Relaxed structures from a DFT study of the reaction O-H* + O-Zr(NEtMe)3* → (O)2Zr(NEtMe)2* + HNEtMe (later ligand exchange; following O-H* + Zr(NEtMe)4 → O-Zr(NEtMe)3* + HNEtMe; the grafted Zr is bonded to one O and one OH of the surface) on amorphous InGaZnO4 with 6.9 OH per nm²

They can include metastable forms and reference structures, such as a clean host or a free molecule. Learned potentials proposed many of the starting structures, and made any amorphous part.

A slab (C9Ga12H37In12N3O55Zn12Zr), relaxed in r2SCAN+rVV10 with the first 49 atoms held:
141
Lattice="10.829 0 0 0.3179 10.7511 0 0 0 30" pbc="T T F"
H 6.159 1.301 6.038
H 9.985 6.903 6
O 6.706 1.677 6.732
H 1.831 8.44 6.737
O 10.09 6.826 6.95
O 8.868 9.608 7.05
H 6.772 5.285 7.134
O 2.513 8.651 7.381
H 3.297 10.146 7.561
Zn 3.717 7.121 7.902
Zn 6.086 3.032 8.03
O 6.423 4.947 7.963
O 2.601 5.678 8.016
In 7.698 0.346 8.124
Zn 0.766 6.134 8.088
Ga 9.493 8.29 8.071
O 3.888 10.652 8.162
O 5.386 7.717 8.442
O 4.489 2.702 9.114
O 0.259 7.92 9.051
O 1.716 3.176 9.243
Zn 1.709 9.127 9.236
Ga 4.83 9.322 9.173
O 7.258 2.042 9.269
In 2.622 1.39 9.402
H 9.552 5.044 9.396
O 10.501 5.272 9.447
O 6.345 10.305 9.376
O 8.415 7.617 9.45
In 3.377 4.463 9.578
In 6.727 6.307 9.645
O 9.246 10.389 9.787
O 0.994 0.127 9.881
O 3.435 8.629 10.243
In 5.629 1.426 10.6
O 8.09 4.944 10.619
O 4.987 5.459 10.582
Ga 10.218 0.599 10.681
O 9.913 2.411 10.734
Zn 8.079 2.971 10.749
In 10.23 7.105 10.838
In 7.68 9.351 10.783
In 0.573 3.853 10.89
O 3.678 0.929 11.12
O 2.184 5.177 11.183
Zn 4.381 7.154 11.381
O 6.287 7.765 11.385
O 6.467 2.804 11.964
Zn 2.419 8.977 11.968
O 0.563 8.508 11.883
O 6.58 0.071 11.972
O 1.533 2.31 12.081
O 10.389 5.539 12.205
Zn 5.669 4.573 12.297
Ga 8.671 4.978 12.434
O 8.761 8.325 12.447
O 9.96 0.345 12.524
Ga 2.895 1.194 12.866
O 3.313 7.323 12.914
Ga 7.111 7.547 13.083
Ga 10.275 9.34 13.087
O 8.905 3.296 13.191
O 7.174 5.719 13.211
In 2.311 5.437 13.259
O 3.039 10.111 13.336
In 10.771 2.179 13.441
In 6.549 1.261 13.593
O 4.256 4.599 13.666
O 4.461 1.639 13.867
O 6.017 8.473 14.236
Zn 4.104 8.624 14.165
O 0.966 4.051 14.388
O 1.654 1.386 14.486
O 1.202 6.617 14.732
Ga 4.715 3.223 14.765
O 10.809 9.636 14.829
O 7.461 0.037 15.044
O 6.595 2.94 15.019
Ga 8.391 3.354 14.99
H 1.737 7.303 15.193
Zn 1.883 10.335 15.187
O 9.742 2.137 15.446
O 8.447 7.905 15.449
O 9.099 4.97 15.487
Ga 0.178 5.278 15.602
Ga 7.1 9.173 15.571
Zn 9.255 0.33 15.746
O 2.822 8.66 15.682
In 1.466 2.614 16.147
Zn 10.299 8.428 16.239
O 3.622 3.121 16.277
Ga 8.484 6.383 16.5
H 3.146 8.605 16.588
H 3.292 6.111 16.713
H 3.757 3.845 16.901
O 1.38 0.679 16.996
O 10.336 6.662 16.989
O 0.818 4.34 17.107
O 6.347 9.033 17.22
O 9.915 10.026 17.364
H 4.853 5.823 17.519
H 0.66 0.437 17.593
O 7.075 6.161 17.564
H 5.998 9.854 17.575
C 3.783 5.968 17.682
H 6.685 7.04 17.701
H 9.189 9.939 17.99
H 3.374 5.067 18.16
H 3.934 8.068 18.158
C 3.514 7.146 18.602
Zr 0.721 5.747 18.707
N 2.101 7.298 18.883
H 0.525 2.624 19.04
H 2.116 9.417 18.963
H 9.569 7.966 19.116
H 2.213 2.252 19.411
H 4.085 7.015 19.54
H 8.47 3.759 19.598
C 1.833 8.544 19.575
C 1.334 2.821 19.75
H 8.122 7.126 19.668
H 0.773 8.641 19.816
N 1.569 4.243 19.863
C 9.179 7.308 19.899
N 9.957 6.085 19.974
H 4.343 4.413 20.144
H 7.398 5.051 20.127
C 8.195 4.382 20.455
H 2.394 8.614 20.52
H 1.027 2.387 20.715
H 9.228 7.867 20.846
H 3.81 2.961 20.999
C 3.794 4.052 21.016
C 2.364 4.593 21.031
C 9.415 5.154 20.955
H 2.397 5.686 21.113
H 7.798 3.732 21.239
H 10.202 4.447 21.227
H 1.861 4.231 21.944
H 4.332 4.376 21.91
H 9.149 5.705 21.87

A slab (C9Ga12H37In12N3O55Zn12Zr), relaxed in r2SCAN+rVV10 with the first 49 atoms held:
141
Lattice="10.829 0 0 0.3179 10.7511 0 0 0 30" pbc="T T F"
H 6.159 1.301 6.038
H 9.985 6.903 6
O 6.706 1.677 6.732
H 1.831 8.44 6.737
O 10.09 6.826 6.95
O 8.868 9.608 7.05
H 6.772 5.285 7.134
O 2.513 8.651 7.381
H 3.297 10.146 7.561
Zn 3.717 7.121 7.902
Zn 6.086 3.032 8.03
O 6.423 4.947 7.963
O 2.601 5.678 8.016
In 7.698 0.346 8.124
Zn 0.766 6.134 8.088
Ga 9.493 8.29 8.071
O 3.888 10.652 8.162
O 5.386 7.717 8.442
O 4.489 2.702 9.114
O 0.259 7.92 9.051
O 1.716 3.176 9.243
Zn 1.709 9.127 9.236
Ga 4.83 9.322 9.173
O 7.258 2.042 9.269
In 2.622 1.39 9.402
H 9.552 5.044 9.396
O 10.501 5.272 9.447
O 6.345 10.305 9.376
O 8.415 7.617 9.45
In 3.377 4.463 9.578
In 6.727 6.307 9.645
O 9.246 10.389 9.787
O 0.994 0.127 9.881
O 3.435 8.629 10.243
In 5.629 1.426 10.6
O 8.09 4.944 10.619
O 4.987 5.459 10.582
Ga 10.218 0.599 10.681
O 9.913 2.411 10.734
Zn 8.079 2.971 10.749
In 10.23 7.105 10.838
In 7.68 9.351 10.783
In 0.573 3.853 10.89
O 3.678 0.929 11.12
O 2.184 5.177 11.183
Zn 4.381 7.154 11.381
O 6.287 7.765 11.385
O 6.467 2.804 11.964
Zn 2.419 8.977 11.968
O 0.563 8.508 11.883
O 6.578 0.07 11.973
O 1.533 2.309 12.079
O 10.388 5.54 12.206
Zn 5.67 4.573 12.297
Ga 8.67 4.979 12.434
O 8.76 8.326 12.448
O 9.959 0.347 12.524
Ga 2.895 1.192 12.866
O 3.315 7.323 12.915
Ga 7.11 7.548 13.086
Ga 10.275 9.341 13.083
O 8.905 3.297 13.191
O 7.174 5.719 13.213
In 2.314 5.435 13.257
O 3.04 10.11 13.338
In 10.772 2.179 13.438
In 6.549 1.26 13.594
O 4.257 4.598 13.666
O 4.462 1.637 13.868
O 6.017 8.471 14.245
Zn 4.103 8.623 14.167
O 0.967 4.049 14.387
O 1.655 1.386 14.485
O 1.206 6.614 14.728
Ga 4.715 3.221 14.765
O 10.809 9.638 14.825
O 7.462 0.034 15.043
O 6.596 2.939 15.019
Ga 8.392 3.355 14.988
H 1.74 7.302 15.186
Zn 1.882 10.335 15.187
O 9.745 2.138 15.445
O 8.447 7.894 15.441
O 9.103 4.968 15.488
Ga 0.182 5.277 15.598
Ga 7.108 9.169 15.575
Zn 9.256 0.333 15.744
O 2.817 8.656 15.681
In 1.463 2.616 16.144
Zn 10.297 8.429 16.229
O 3.619 3.123 16.276
Ga 8.489 6.38 16.501
H 3.115 8.577 16.593
H 3.356 6.06 16.727
H 3.747 3.855 16.892
O 1.372 0.679 16.993
O 10.343 6.665 16.982
O 0.825 4.347 17.108
O 6.405 9.028 17.246
O 9.904 10.021 17.359
H 0.655 0.436 17.593
H 4.9 5.784 17.568
O 7.121 6.149 17.612
H 6.033 9.84 17.599
C 3.827 5.933 17.708
H 6.732 7.026 17.764
H 9.168 9.928 17.972
H 3.986 8.039 18.138
H 3.406 5.044 18.196
C 3.544 7.133 18.595
Zr 0.718 5.772 18.694
N 2.125 7.307 18.83
H 2.174 9.427 18.877
H 0.645 2.583 18.976
H 9.544 7.982 19.027
H 2.331 2.312 19.434
C 1.854 8.57 19.492
H 4.087 7.019 19.55
C 1.403 2.826 19.727
H 0.788 8.69 19.691
H 8.147 7.209 19.786
N 1.542 4.257 19.853
C 9.225 7.397 19.896
N 9.975 6.158 19.978
H 4.263 4.579 20.354
H 2.382 8.647 20.456
H 1.074 2.369 20.674
H 8.365 5.085 20.788
H 9.369 8.038 20.777
H 9.939 4.295 20.89
C 9.435 5.26 20.988
C 2.215 4.652 21.082
H 3.747 3.107 21.184
C 3.67 4.196 21.187
H 2.178 5.746 21.163
H 1.658 4.262 21.951
H 4.115 4.558 22.116
C 9.601 5.764 22.42
H 10.652 5.975 22.627
H 9.029 6.674 22.6
H 9.255 5.01 23.13

A slab (C9Ga12H37In12N3O55Zn12Zr), relaxed in r2SCAN+rVV10 with the first 49 atoms held:
141
Lattice="10.829 0 0 0.3179 10.7511 0 0 0 30" pbc="T T F"
H 6.159 1.301 6.038
H 9.985 6.903 6
O 6.706 1.677 6.732
H 1.831 8.44 6.737
O 10.09 6.826 6.95
O 8.868 9.608 7.05
H 6.772 5.285 7.134
O 2.513 8.651 7.381
H 3.297 10.146 7.561
Zn 3.717 7.121 7.902
Zn 6.086 3.032 8.03
O 6.423 4.947 7.963
O 2.601 5.678 8.016
In 7.698 0.346 8.124
Zn 0.766 6.134 8.088
Ga 9.493 8.29 8.071
O 3.888 10.652 8.162
O 5.386 7.717 8.442
O 4.489 2.702 9.114
O 0.259 7.92 9.051
O 1.716 3.176 9.243
Zn 1.709 9.127 9.236
Ga 4.83 9.322 9.173
O 7.258 2.042 9.269
In 2.622 1.39 9.402
H 9.552 5.044 9.396
O 10.501 5.272 9.447
O 6.345 10.305 9.376
O 8.415 7.617 9.45
In 3.377 4.463 9.578
In 6.727 6.307 9.645
O 9.246 10.389 9.787
O 0.994 0.127 9.881
O 3.435 8.629 10.243
In 5.629 1.426 10.6
O 8.09 4.944 10.619
O 4.987 5.459 10.582
Ga 10.218 0.599 10.681
O 9.913 2.411 10.734
Zn 8.079 2.971 10.749
In 10.23 7.105 10.838
In 7.68 9.351 10.783
In 0.573 3.853 10.89
O 3.678 0.929 11.12
O 2.184 5.177 11.183
Zn 4.381 7.154 11.381
O 6.287 7.765 11.385
O 6.467 2.804 11.964
Zn 2.419 8.977 11.968
O 0.558 8.524 11.851
O 6.573 0.075 11.977
O 10.428 5.547 12.206
O 1.536 2.367 12.265
Zn 5.686 4.581 12.285
Ga 8.7 4.997 12.424
O 8.754 8.309 12.443
O 10.002 0.353 12.534
Ga 2.919 1.223 12.849
O 3.282 7.347 12.891
Ga 7.101 7.544 13.079
Ga 10.259 9.332 13.064
O 8.943 3.34 13.182
O 7.197 5.719 13.215
In 2.263 5.453 13.273
O 2.98 10.168 13.314
In 6.522 1.258 13.612
In 10.767 2.171 13.606
O 4.234 4.646 13.624
O 4.418 1.688 13.883
O 5.972 8.452 14.182
Zn 4.08 8.609 14.156
O 0.973 4.09 14.59
Ga 4.743 3.299 14.728
O 1.234 6.679 14.73
O 1.573 1.33 14.807
O 10.757 9.554 14.804
O 6.575 2.992 14.94
Ga 8.351 3.439 14.963
Zn 1.798 10.194 14.977
O 7.311 0.013 15.09
H 1.793 7.32 15.214
O 9.513 2.063 15.38
O 9.14 4.964 15.572
Ga 6.891 9.172 15.626
Zn 9.11 0.239 15.74
O 8.301 8 15.662
O 2.885 8.729 15.713
Ga 0.223 5.458 15.774
In 1.684 2.803 16.244
O 3.794 3.244 16.335
Zn 10.223 8.519 16.426
H 3.453 8.892 16.481
Ga 8.463 6.392 16.568
H 10.353 2.053 16.865
H 3.948 3.989 16.93
O 5.632 9.152 16.939
O 10.272 6.723 16.992
O 1.351 4.719 17.149
O 10.089 10.188 17.335
O 0.256 1.967 17.518
O 7.027 5.92 17.527
H 7.489 1.771 17.581
H 5.795 9.807 17.625
H 2.832 0.068 17.678
H 6.496 6.701 17.722
H 6.884 3.413 17.901
H 0.948 4.766 18.023
C 7.299 2.513 18.365
H 9.317 3.254 18.417
H 2.223 9.497 18.446
H 8.355 8.87 18.472
H 2.708 2.281 18.617
C 2.814 10.401 18.655
Zr 10.513 0.337 19.001
H 6.539 2.098 19.032
C 8.586 2.844 19.124
H 3.725 10.063 19.175
N 1.735 0.603 19.421
C 8.149 9.018 19.534
C 2.465 1.82 19.611
H 7.901 10.075 19.676
N 9.172 1.705 19.817
H 8.375 3.647 19.847
H 7.275 8.421 19.8
H 0.75 3.077 20.014
H 3.454 1.616 20.054
H 9.576 7.55 20.183
N 10.526 9.424 20.254
C 9.333 8.605 20.396
C 1.721 2.838 20.456
H 2.301 3.757 20.557
H 0.963 7.866 20.937
H 7.465 1.349 21.051
C 8.553 1.504 21.117
H 1.624 9.512 21.093
C 0.714 8.916 21.159
H 1.536 2.439 21.456
H 9.015 8.624 21.453
H 8.978 0.629 21.612
H 8.713 2.376 21.768
H 0.368 8.942 22.205

A slab (C9Ga12H37In12N3O55Zn12Zr), relaxed in r2SCAN+rVV10 with the first 49 atoms held:
141
Lattice="10.829 0 0 0.3179 10.7511 0 0 0 30" pbc="T T F"
H 6.159 1.301 6.038
H 9.985 6.903 6
O 6.706 1.677 6.732
H 1.832 8.44 6.737
O 10.09 6.826 6.95
O 8.868 9.608 7.05
H 6.772 5.285 7.134
O 2.513 8.651 7.381
H 3.297 10.146 7.561
Zn 3.717 7.121 7.902
Zn 6.086 3.032 8.03
O 6.423 4.947 7.963
O 2.601 5.678 8.016
In 7.698 0.346 8.124
Zn 0.766 6.134 8.088
Ga 9.493 8.29 8.071
O 3.888 10.652 8.162
O 5.386 7.717 8.442
O 4.489 2.702 9.114
O 0.259 7.92 9.051
O 1.716 3.176 9.243
Zn 1.709 9.127 9.236
Ga 4.83 9.322 9.173
O 7.258 2.042 9.269
In 2.622 1.39 9.402
H 9.552 5.044 9.396
O 10.501 5.272 9.447
O 8.415 7.617 9.45
O 6.345 10.305 9.376
In 3.377 4.463 9.578
In 6.727 6.307 9.645
O 9.246 10.39 9.787
O 0.994 0.127 9.881
O 3.435 8.628 10.243
In 5.629 1.426 10.6
O 8.09 4.944 10.619
O 4.987 5.459 10.582
Ga 10.218 0.599 10.681
O 9.913 2.411 10.734
Zn 8.079 2.971 10.749
In 10.23 7.105 10.838
In 7.68 9.351 10.783
In 0.573 3.853 10.89
O 3.678 0.929 11.12
O 2.184 5.177 11.183
Zn 4.381 7.154 11.381
O 6.286 7.765 11.385
O 6.467 2.804 11.964
Zn 2.419 8.978 11.968
O 0.565 8.511 11.873
O 6.573 0.07 11.969
O 1.543 2.366 12.117
O 10.39 5.535 12.21
Zn 5.668 4.571 12.298
Ga 8.67 4.973 12.438
O 8.77 8.319 12.448
O 9.954 0.349 12.519
Ga 2.893 1.182 12.864
O 3.308 7.311 12.899
Ga 7.124 7.543 13.068
Ga 10.284 9.342 13.082
O 8.895 3.317 13.241
O 7.18 5.718 13.224
In 2.316 5.408 13.277
O 3.086 10.092 13.321
In 10.746 2.187 13.437
In 6.553 1.267 13.591
O 4.278 4.61 13.69
O 4.455 1.64 13.864
Zn 4.135 8.601 14.133
O 6.04 8.43 14.247
O 1.62 1.302 14.432
O 0.911 4.035 14.522
Ga 4.715 3.21 14.776
O 1.385 6.511 14.836
O 10.851 9.607 14.811
O 7.507 0.015 14.973
O 6.588 2.917 15.036
Ga 8.392 3.355 15.053
H 1.888 7.255 15.237
Zn 1.936 10.263 15.19
O 9.754 2.105 15.451
O 8.451 7.933 15.583
Ga 7.11 9.193 15.565
Zn 9.281 0.289 15.703
O 9.058 4.891 15.741
O 2.921 8.622 15.684
Ga 0.181 5.326 15.756
H 6.06 6.295 15.754
In 1.433 2.502 16.083
O 3.554 3.148 16.245
Zn 10.328 8.404 16.231
O 6.452 6.245 16.635
H 3.328 8.522 16.554
H 3.557 3.974 16.745
Ga 8.435 6.397 16.676
O 10.396 6.668 16.913
O 1.416 0.614 17.005
O 0.886 4.188 17.197
O 6.244 9.242 17.155
O 10.02 10.061 17.344
H 2.819 5.748 17.353
H 0.621 0.337 17.486
H 4.499 5.256 17.675
H 0.361 4.19 18.001
H 9.319 10.045 18.003
C 3.626 5.767 18.106
H 2.028 7.84 18.234
Zr 6.018 7.733 18.315
H 6.941 4.688 18.401
N 4.023 7.137 18.359
N 7.985 6.514 18.639
H 6.735 0.041 18.771
H 3.212 9.015 18.849
C 2.93 7.959 18.856
H 2.953 3.947 19.078
C 7.63 5.159 19.104
H 9.347 8.041 19.058
H 8.522 4.519 19.182
C 3.158 4.988 19.336
H 9.991 6.441 19.27
C 9.098 7.052 19.453
H 2.241 5.414 19.749
H 8.355 10.038 19.727
C 7.446 10.647 19.778
H 2.641 7.707 19.886
H 3.924 4.999 20.116
H 7.159 5.175 20.094
H 7.408 0.867 20.191
N 5.968 8.678 20.184
C 6.43 9.964 20.676
H 5.569 10.635 20.832
H 4.877 7.023 20.905
C 8.841 7.152 20.948
H 7.958 7.756 21.153
C 5.288 7.973 21.257
H 8.708 6.172 21.409
H 9.703 7.621 21.426
H 4.451 8.562 21.659
H 6.884 9.829 21.674
H 5.962 7.756 22.102

A slab (C9Ga12H37In12N3O55Zn12Zr), relaxed in r2SCAN+rVV10 with the first 49 atoms held:
141
Lattice="10.829 0 0 0.3179 10.7511 0 0 0 30" pbc="T T F"
H 6.159 1.301 6.038
H 9.985 6.903 6
O 6.706 1.677 6.732
H 1.832 8.44 6.737
O 10.09 6.826 6.95
O 8.868 9.608 7.05
H 6.772 5.285 7.134
O 2.513 8.651 7.381
H 3.297 10.146 7.561
Zn 3.717 7.121 7.902
Zn 6.086 3.032 8.03
O 6.423 4.947 7.963
O 2.601 5.678 8.016
In 7.698 0.346 8.124
Zn 0.766 6.134 8.088
Ga 9.493 8.29 8.071
O 3.888 10.652 8.162
O 5.386 7.717 8.442
O 4.489 2.702 9.114
O 0.259 7.92 9.051
O 1.716 3.176 9.243
Zn 1.709 9.127 9.236
Ga 4.83 9.322 9.173
O 7.258 2.042 9.269
In 2.622 1.39 9.402
H 9.552 5.044 9.396
O 10.501 5.272 9.447
O 8.415 7.617 9.45
O 6.345 10.305 9.376
In 3.377 4.463 9.578
In 6.727 6.307 9.645
O 9.246 10.39 9.787
O 0.994 0.127 9.881
O 3.435 8.628 10.243
In 5.629 1.426 10.6
O 8.09 4.944 10.619
O 4.987 5.459 10.582
Ga 10.218 0.599 10.681
O 9.913 2.411 10.734
Zn 8.079 2.971 10.749
In 10.23 7.105 10.838
In 7.68 9.351 10.783
In 0.573 3.853 10.89
O 3.678 0.929 11.12
O 2.184 5.177 11.183
Zn 4.381 7.154 11.381
O 6.286 7.765 11.385
O 6.467 2.804 11.964
Zn 2.419 8.978 11.968
O 0.565 8.512 11.871
O 6.572 0.07 11.968
O 1.543 2.367 12.119
O 10.39 5.534 12.209
Zn 5.667 4.572 12.3
Ga 8.67 4.972 12.439
O 8.771 8.319 12.445
O 9.956 0.349 12.519
Ga 2.894 1.182 12.864
O 3.308 7.31 12.899
Ga 7.126 7.543 13.069
Ga 10.285 9.342 13.082
O 8.895 3.316 13.242
O 7.179 5.717 13.222
In 2.313 5.41 13.278
O 3.087 10.092 13.321
In 10.747 2.187 13.441
In 6.555 1.27 13.589
O 4.276 4.609 13.689
O 4.456 1.641 13.864
Zn 4.136 8.599 14.133
O 6.041 8.432 14.246
O 1.622 1.301 14.435
O 0.912 4.035 14.525
Ga 4.716 3.211 14.777
O 1.364 6.52 14.823
O 10.855 9.607 14.81
O 7.518 0.015 14.961
O 6.588 2.918 15.037
Ga 8.392 3.355 15.054
H 1.876 7.258 15.226
Zn 1.94 10.261 15.193
O 9.755 2.107 15.452
O 8.455 7.931 15.569
Ga 7.119 9.196 15.559
Zn 9.287 0.289 15.704
O 9.054 4.895 15.737
H 6.053 6.322 15.746
O 2.919 8.615 15.68
Ga 0.177 5.327 15.755
In 1.436 2.503 16.086
O 3.557 3.149 16.248
Zn 10.329 8.402 16.227
H 3.323 8.488 16.55
O 6.445 6.265 16.627
H 3.555 3.978 16.742
Ga 8.431 6.4 16.673
O 10.391 6.668 16.915
O 1.417 0.615 17.007
O 0.888 4.192 17.194
O 6.268 9.262 17.155
H 2.79 5.785 17.346
O 10.015 10.057 17.344
H 0.625 0.338 17.493
H 4.481 5.305 17.621
H 0.38 4.203 18.009
H 9.307 10.037 17.995
C 3.616 5.806 18.078
H 2.011 7.875 18.241
N 4.011 7.179 18.327
Zr 6.016 7.752 18.308
H 6.901 4.707 18.393
N 7.971 6.517 18.634
H 6.74 0.055 18.794
C 2.923 7.994 18.848
H 3.199 9.051 18.838
H 2.975 3.977 19.057
C 7.593 5.168 19.099
H 9.337 8.035 19.069
H 8.474 4.515 19.184
C 3.187 5.017 19.315
H 9.975 6.431 19.269
C 9.084 7.043 19.455
H 8.361 10.041 19.739
H 2.284 5.438 19.762
C 7.452 10.65 19.798
H 2.653 7.737 19.882
H 3.977 5.022 20.071
H 7.117 5.193 20.086
H 7.416 0.866 20.221
N 5.967 8.682 20.183
C 6.438 9.959 20.692
H 4.865 7.025 20.884
H 5.58 10.631 20.86
C 8.823 7.13 20.95
H 7.935 7.724 21.158
C 5.278 7.971 21.246
H 8.702 6.146 21.405
H 9.68 7.605 21.433
H 4.441 8.559 21.65
H 6.894 9.808 21.686
H 5.946 7.743 22.092

A slab (C6Ga12H28In12N2O55Zn12Zr), relaxed in r2SCAN+rVV10 with the first 49 atoms held:
128
Lattice="10.829 0 0 0.3179 10.7511 0 0 0 30" pbc="T T F"
H 6.159 1.301 6.038
H 9.985 6.903 6
O 6.706 1.677 6.732
H 1.832 8.44 6.737
O 10.09 6.826 6.95
O 8.868 9.608 7.05
H 6.772 5.285 7.134
O 2.513 8.651 7.381
H 3.297 10.146 7.561
Zn 3.717 7.121 7.902
Zn 6.086 3.032 8.03
O 6.423 4.947 7.963
O 2.601 5.678 8.016
In 7.698 0.346 8.124
Zn 0.766 6.134 8.088
Ga 9.493 8.29 8.071
O 3.888 10.652 8.162
O 5.386 7.717 8.442
O 4.489 2.702 9.114
O 0.259 7.92 9.051
O 1.716 3.176 9.243
Zn 1.709 9.127 9.236
Ga 4.83 9.322 9.173
O 7.258 2.042 9.269
In 2.622 1.39 9.402
H 9.552 5.044 9.396
O 10.501 5.272 9.447
O 8.415 7.617 9.45
O 6.345 10.305 9.376
In 3.377 4.463 9.578
In 6.727 6.307 9.645
O 9.246 10.39 9.787
O 0.994 0.127 9.881
O 3.435 8.628 10.243
In 5.629 1.426 10.6
O 8.09 4.944 10.619
O 4.987 5.459 10.582
Ga 10.218 0.599 10.681
O 9.913 2.411 10.734
Zn 8.079 2.971 10.749
In 10.23 7.105 10.838
In 7.68 9.351 10.783
In 0.573 3.853 10.89
O 3.678 0.929 11.12
O 2.184 5.177 11.183
Zn 4.381 7.154 11.381
O 6.286 7.765 11.385
O 6.467 2.804 11.964
Zn 2.419 8.978 11.968
O 0.568 8.502 11.882
O 6.576 0.076 11.962
O 1.545 2.361 12.118
O 10.395 5.531 12.211
Zn 5.668 4.579 12.299
Ga 8.674 4.973 12.436
O 8.774 8.32 12.425
O 9.969 0.343 12.52
Ga 2.896 1.185 12.863
O 3.305 7.314 12.908
Ga 7.131 7.547 13.092
Ga 10.278 9.337 13.082
O 8.902 3.29 13.2
O 7.179 5.715 13.215
In 2.305 5.429 13.275
O 3.055 10.102 13.329
In 10.756 2.174 13.435
In 6.544 1.276 13.577
O 4.259 4.603 13.676
O 4.452 1.645 13.87
O 6.009 8.496 14.195
Zn 4.107 8.611 14.156
O 1.633 1.329 14.454
O 0.959 4.064 14.521
Ga 4.714 3.223 14.772
O 1.291 6.595 14.796
O 10.834 9.622 14.82
O 7.53 0.036 14.937
O 6.59 2.936 15.027
Ga 8.393 3.338 15.003
H 1.826 7.301 15.224
Zn 1.915 10.287 15.194
O 8.4 7.891 15.344
O 9.762 2.128 15.453
Ga 7.104 9.22 15.505
O 9.092 4.922 15.552
Zn 9.275 0.319 15.723
Ga 0.188 5.348 15.726
O 2.898 8.659 15.72
In 1.459 2.551 16.091
Zn 10.286 8.415 16.208
O 3.587 3.14 16.27
Ga 8.474 6.404 16.464
H 3.286 8.597 16.608
H 4.281 5.945 16.843
H 3.694 3.862 16.9
O 10.294 6.677 16.928
O 1.36 0.667 17.015
O 6.314 9.272 17.118
O 0.898 4.26 17.184
H 2.598 6.35 17.163
O 9.889 10.012 17.338
H 0.589 0.42 17.543
C 3.566 6.174 17.644
O 7.132 6.329 17.635
H 0.382 4.292 17.994
H 9.164 9.94 17.968
H 3.441 5.274 18.277
N 4.032 7.303 18.421
H 1.241 7.677 18.376
Zr 6.06 7.813 18.36
H 2.051 9.258 18.469
C 1.827 8.34 19.017
C 3.115 7.672 19.493
H 6.772 10.566 19.572
H 1.195 8.603 19.869
H 2.859 6.777 20.087
H 7.19 5.863 20.191
H 3.642 8.354 20.17
N 6.706 8.558 20.178
C 6.992 9.952 20.448
H 8.049 10.109 20.718
H 5.544 6.17 20.789
C 6.609 6.26 21.029
C 6.979 7.707 21.318
H 6.389 10.334 21.286
H 8.043 7.766 21.6
H 6.802 5.623 21.893
H 6.412 8.062 22.194

A slab (C6Ga12H28In12N2O55Zn12Zr), relaxed in r2SCAN+rVV10 with the first 49 atoms held:
128
Lattice="10.829 0 0 0.3179 10.7511 0 0 0 30" pbc="T T F"
H 6.159 1.301 6.038
H 9.985 6.903 6
O 6.706 1.677 6.732
H 1.832 8.44 6.737
O 10.09 6.826 6.95
O 8.868 9.608 7.05
H 6.772 5.285 7.134
O 2.513 8.651 7.381
H 3.297 10.146 7.561
Zn 3.717 7.121 7.902
Zn 6.086 3.032 8.03
O 6.423 4.947 7.963
O 2.601 5.678 8.016
In 7.698 0.346 8.124
Zn 0.766 6.134 8.088
Ga 9.493 8.29 8.071
O 3.888 10.652 8.162
O 5.386 7.717 8.442
O 4.489 2.702 9.114
O 0.259 7.92 9.051
O 1.716 3.176 9.243
Zn 1.709 9.127 9.236
Ga 4.83 9.322 9.173
O 7.258 2.042 9.269
In 2.622 1.39 9.402
H 9.552 5.044 9.396
O 10.501 5.272 9.447
O 8.415 7.617 9.45
O 6.345 10.305 9.376
In 3.377 4.463 9.578
In 6.727 6.307 9.645
O 9.246 10.39 9.787
O 0.994 0.127 9.881
O 3.435 8.628 10.243
In 5.629 1.426 10.6
O 8.09 4.944 10.619
O 4.987 5.459 10.582
Ga 10.218 0.599 10.681
O 9.913 2.411 10.734
Zn 8.079 2.971 10.749
In 10.23 7.105 10.838
In 7.68 9.351 10.783
In 0.573 3.853 10.89
O 3.678 0.929 11.12
O 2.184 5.177 11.183
Zn 4.381 7.154 11.381
O 6.286 7.765 11.385
O 6.467 2.804 11.964
Zn 2.419 8.978 11.968
O 0.567 8.504 11.881
O 6.58 0.077 11.961
O 1.543 2.363 12.12
O 10.396 5.532 12.211
Zn 5.668 4.577 12.299
Ga 8.674 4.974 12.435
O 8.774 8.318 12.429
O 9.968 0.345 12.521
Ga 2.895 1.186 12.863
O 3.304 7.315 12.908
Ga 7.129 7.544 13.087
Ga 10.278 9.338 13.081
O 8.905 3.297 13.208
O 7.181 5.713 13.216
In 2.305 5.428 13.276
O 3.054 10.102 13.328
In 10.755 2.176 13.439
In 6.546 1.271 13.581
O 4.259 4.603 13.676
O 4.453 1.643 13.869
O 6.011 8.493 14.185
Zn 4.109 8.613 14.155
O 1.633 1.331 14.455
O 0.955 4.063 14.527
Ga 4.715 3.221 14.77
O 1.297 6.592 14.801
O 10.831 9.623 14.819
O 7.518 0.027 14.949
O 6.591 2.935 15.027
Ga 8.395 3.342 15.01
H 1.83 7.299 15.229
Zn 1.912 10.288 15.191
O 8.396 7.891 15.382
O 9.758 2.123 15.454
Ga 7.085 9.21 15.516
O 9.09 4.92 15.586
Zn 9.264 0.316 15.726
Ga 0.194 5.347 15.737
O 2.902 8.665 15.722
In 1.465 2.548 16.095
Zn 10.287 8.418 16.211
O 3.59 3.14 16.268
Ga 8.49 6.407 16.503
H 3.3 8.64 16.605
H 3.683 3.879 16.883
H 4.402 5.967 16.857
O 10.315 6.681 16.937
O 1.372 0.662 17.016
H 2.704 6.364 17.111
O 6.232 9.252 17.092
O 0.916 4.261 17.188
O 9.903 10.018 17.343
H 0.599 0.411 17.541
C 3.646 6.158 17.631
O 7.184 6.357 17.719
H 0.418 4.301 18.009
H 9.191 9.945 17.986
H 3.489 5.226 18.209
H 1.322 7.731 18.294
Zr 6.074 7.82 18.401
N 4.074 7.234 18.499
H 2.174 9.263 18.592
C 1.878 8.309 19.036
H 5.724 0.135 19.056
C 3.101 7.544 19.537
H 1.189 8.517 19.859
H 4.632 10.202 19.871
H 2.771 6.611 20.024
C 5.609 10.67 20.035
N 6.747 8.49 20.234
H 3.602 8.132 20.313
H 5.114 0.866 20.546
H 7.763 6.673 20.543
C 6.517 9.775 20.862
C 7.593 7.631 21.042
H 7.477 10.29 21.037
H 8.579 8.084 21.225
H 6.075 9.62 21.86
H 7.142 7.424 22.023
